Relaxed surfaces of ScLuSb2 (R-3m)

Miller indices refer to the conventional cell with roughly a = 4.2 Å, c = 20.6 Å. A slab's termination, or an adsorbate's site, needn't be the most stable one. Unless it was free, the lattice is the bulk crystal's, which may come from another functional.

A (10-14) slab (3 Lu, 6 Sb and 3 Sc atoms), relaxed in r2SCAN:
12
Lattice="4.2286 0 0 0 8.4552 0 0 0 21.2887" pbc="T T F"
Sb 0 4.279 7.524
Sb 0 8.401 7.58
Lu 2.114 2.112 7.744
Sc 2.114 6.341 7.786
Sc 0 0 10.644
Lu 0 4.228 10.644
Sb 2.114 6.395 10.623
Sb 2.114 2.06 10.666
Sc 2.114 2.114 13.503
Lu 2.114 6.343 13.544
Sb 0 0.054 13.709
Sb 0 4.176 13.765

A (10-14) slab with H added as an adsorbate (1 H, 6 Lu, 12 Sb and 6 Sc atoms), relaxed in r2SCAN with the first 16 atoms held:
25
Lattice="-8.4571 0 0 -4.2286 -8.4552 0 0 0 21.2887" pbc="T T F"
Sb -8.457 -4.176 6.274
Sb -4.229 -4.176 6.274
Sb -8.457 -0.054 6.33
Sb -4.229 -0.054 6.33
Lu -10.571 -6.343 6.494
Lu -6.343 -6.343 6.494
Sc -6.343 -2.114 6.536
Sc -2.114 -2.114 6.536
Sb -10.571 -6.395 9.416
Sb -6.343 -6.395 9.416
Lu -8.457 -4.228 9.394
Lu -4.229 -4.228 9.394
Sb -6.343 -2.06 9.373
Sb -2.114 -2.06 9.373
Sc -4.229 0 9.394
Sc 0 0 9.394
Sc -6.373 -6.35 12.237
Sc -10.529 -6.257 12.242
Lu -6.299 -2.211 12.284
Lu -2.128 -2.1 12.276
Sb -12.545 -8.409 12.431
Sb -8.517 -8.408 12.475
Sb -8.45 -4.264 12.541
Sb -4.211 -4.301 12.544
H -5.941 -8.374 12.988

A (10-14) slab with H added as an adsorbate (1 H, 6 Lu, 12 Sb and 6 Sc atoms), relaxed in r2SCAN with the first 16 atoms held:
25
Lattice="-8.4571 0 0 -4.2286 -8.4552 0 0 0 21.2887" pbc="T T F"
Sb -8.457 -4.176 6.274
Sb -4.229 -4.176 6.274
Sb -8.457 -0.054 6.33
Sb -4.229 -0.054 6.33
Lu -10.571 -6.343 6.494
Lu -6.343 -6.343 6.494
Sc -6.343 -2.114 6.536
Sc -2.114 -2.114 6.536
Sb -10.571 -6.395 9.416
Sb -6.343 -6.395 9.416
Lu -8.457 -4.228 9.394
Lu -4.229 -4.228 9.394
Sb -6.343 -2.06 9.373
Sb -2.114 -2.06 9.373
Sc -4.229 0 9.394
Sc 0 0 9.394
Sc -10.671 -6.299 12.241
Sc -6.244 -6.299 12.241
Lu -6.373 -2.128 12.266
Lu -2.084 -2.128 12.266
Sb -8.457 -8.256 12.438
Sb -4.229 -8.415 12.512
Sb -8.457 -4.311 12.53
Sb -4.229 -4.244 12.545
H -4.229 -1.519 13.124

A (10-14) slab with H added as an adsorbate (1 H, 6 Lu, 12 Sb and 6 Sc atoms), relaxed in r2SCAN with the first 16 atoms held:
25
Lattice="-8.4571 0 0 -4.2286 -8.4552 0 0 0 21.2887" pbc="T T F"
Sb -8.457 -4.176 6.274
Sb -4.229 -4.176 6.274
Sb -8.457 -0.054 6.33
Sb -4.229 -0.054 6.33
Lu -10.571 -6.343 6.494
Lu -6.343 -6.343 6.494
Sc -6.343 -2.114 6.536
Sc -2.114 -2.114 6.536
Sb -10.571 -6.395 9.416
Sb -6.343 -6.395 9.416
Lu -8.457 -4.228 9.394
Lu -4.229 -4.228 9.394
Sb -6.343 -2.06 9.373
Sb -2.114 -2.06 9.373
Sc -4.229 0 9.394
Sc 0 0 9.394
Sc -6.378 -6.228 12.221
Sc -10.429 -6.217 12.26
Lu -6.226 -2.09 12.261
Lu -2.128 -2.089 12.267
Sb -8.408 -8.344 12.501
Sb -4.182 -8.281 12.456
Sb -4.186 -4.266 12.534
Sb -8.411 -4.169 12.538
H -0.738 -0.945 13.615

A (10-14) slab with H added as an adsorbate (1 H, 6 Lu, 12 Sb and 6 Sc atoms), relaxed in r2SCAN with the first 16 atoms held:
25
Lattice="-8.4571 0 0 -4.2286 -8.4552 0 0 0 21.2887" pbc="T T F"
Sb -8.457 -4.176 6.274
Sb -4.229 -4.176 6.274
Sb -8.457 -0.054 6.33
Sb -4.229 -0.054 6.33
Lu -10.571 -6.343 6.494
Lu -6.343 -6.343 6.494
Sc -6.343 -2.114 6.536
Sc -2.114 -2.114 6.536
Sb -10.571 -6.395 9.416
Sb -6.343 -6.395 9.416
Lu -8.457 -4.228 9.394
Lu -4.229 -4.228 9.394
Sb -6.343 -2.06 9.373
Sb -2.114 -2.06 9.373
Sc -4.229 0 9.394
Sc 0 0 9.394
Sc -10.482 -6.283 12.23
Sc -6.432 -6.283 12.23
Lu -6.264 -2.163 12.27
Lu -2.193 -2.163 12.27
Sb -8.457 -8.4 12.509
Sb -4.229 -4.328 12.546
Sb -4.229 -8.394 12.627
Sb -8.457 -4.224 12.552
H -4.229 -8.428 14.331

A (10-14) slab with CO added as an adsorbate (1 C, 6 Lu, 1 O, 12 Sb and 6 Sc atoms), relaxed in r2SCAN with the first 16 atoms held:
26
Lattice="-8.4571 0 0 -4.2286 -8.4552 0 0 0 21.2887" pbc="T T F"
Sb -8.457 -4.176 6.274
Sb -4.229 -4.176 6.274
Sb -8.457 -0.054 6.33
Sb -4.229 -0.054 6.33
Lu -10.571 -6.343 6.494
Lu -6.343 -6.343 6.494
Sc -6.343 -2.114 6.536
Sc -2.114 -2.114 6.536
Sb -10.571 -6.395 9.416
Sb -6.343 -6.395 9.416
Lu -8.457 -4.228 9.394
Lu -4.229 -4.228 9.394
Sb -6.343 -2.06 9.373
Sb -2.114 -2.06 9.373
Sc -4.229 0 9.394
Sc 0 0 9.394
Sc -10.573 -6.341 12.249
Sc -6.341 -6.339 12.281
Lu -6.344 -2.113 12.295
Lu -2.115 -2.114 12.294
Sb -8.465 -8.407 12.459
Sb -4.223 -8.407 12.46
Sb -8.465 -4.275 12.518
Sb -4.222 -4.275 12.518
C -6.387 -6.395 14.607
O -6.413 -6.428 15.739

A (10-14) slab with CO added as an adsorbate (1 C, 6 Lu, 1 O, 12 Sb and 6 Sc atoms), relaxed in r2SCAN with the first 16 atoms held:
26
Lattice="-8.4571 0 0 -4.2286 -8.4552 0 0 0 21.2887" pbc="T T F"
Sb -8.457 -4.176 6.274
Sb -4.229 -4.176 6.274
Sb -8.457 -0.054 6.33
Sb -4.229 -0.054 6.33
Lu -10.571 -6.343 6.494
Lu -6.343 -6.343 6.494
Sc -6.343 -2.114 6.536
Sc -2.114 -2.114 6.536
Sb -10.571 -6.395 9.416
Sb -6.343 -6.395 9.416
Lu -8.457 -4.228 9.394
Lu -4.229 -4.228 9.394
Sb -6.343 -2.06 9.373
Sb -2.114 -2.06 9.373
Sc -4.229 0 9.394
Sc 0 0 9.394
Sc -10.573 -6.341 12.252
Sc -6.344 -6.346 12.252
Lu -6.343 -2.117 12.327
Lu -2.116 -2.116 12.29
Sb -8.455 -8.4 12.461
Sb -4.234 -8.4 12.46
Sb -8.463 -4.286 12.517
Sb -4.225 -4.287 12.517
C -6.381 -2.062 14.763
O -6.402 -2.032 15.893
